Relaxed structures from a DFT study of the gas-phase reaction MoOCl4 + cyclo[CH2SiH2CH2SiH2] → MoO(CH2SiH2CH2SiH2Cl)Cl3; second reactant: a molecular model of a carbosilane ring of two Si, surface modeled: a low-k organosilicate

They can include metastable forms and fragments. Learned potentials proposed many of the starting structures.

A free molecule (2 C, 4 Cl, 8 H, 1 Mo, 1 O and 2 Si atoms, singlet), relaxed in ωB97X-D3(BJ):
18
pbc="F F F"
Mo -0.921 -1.629 1.861
C 0.194 -1.259 0.069
H 1.223 -0.977 0.314
H 0.181 -2.141 -0.581
Si -0.841 0.148 -0.591
H -1.489 -0.206 -1.874
H -1.941 0.29 0.425
C 0.074 1.772 -0.706
H -0.492 2.451 -1.363
H 0.129 2.23 0.295
Si 1.799 1.568 -1.349
H 2.374 2.831 -1.865
H 2.689 0.995 -0.313
Cl 1.75 0.229 -2.921
Cl -2.709 -0.831 3.014
Cl 0.356 0.159 2.536
Cl -2.216 -2.789 0.398
O -0.16 -2.842 2.651
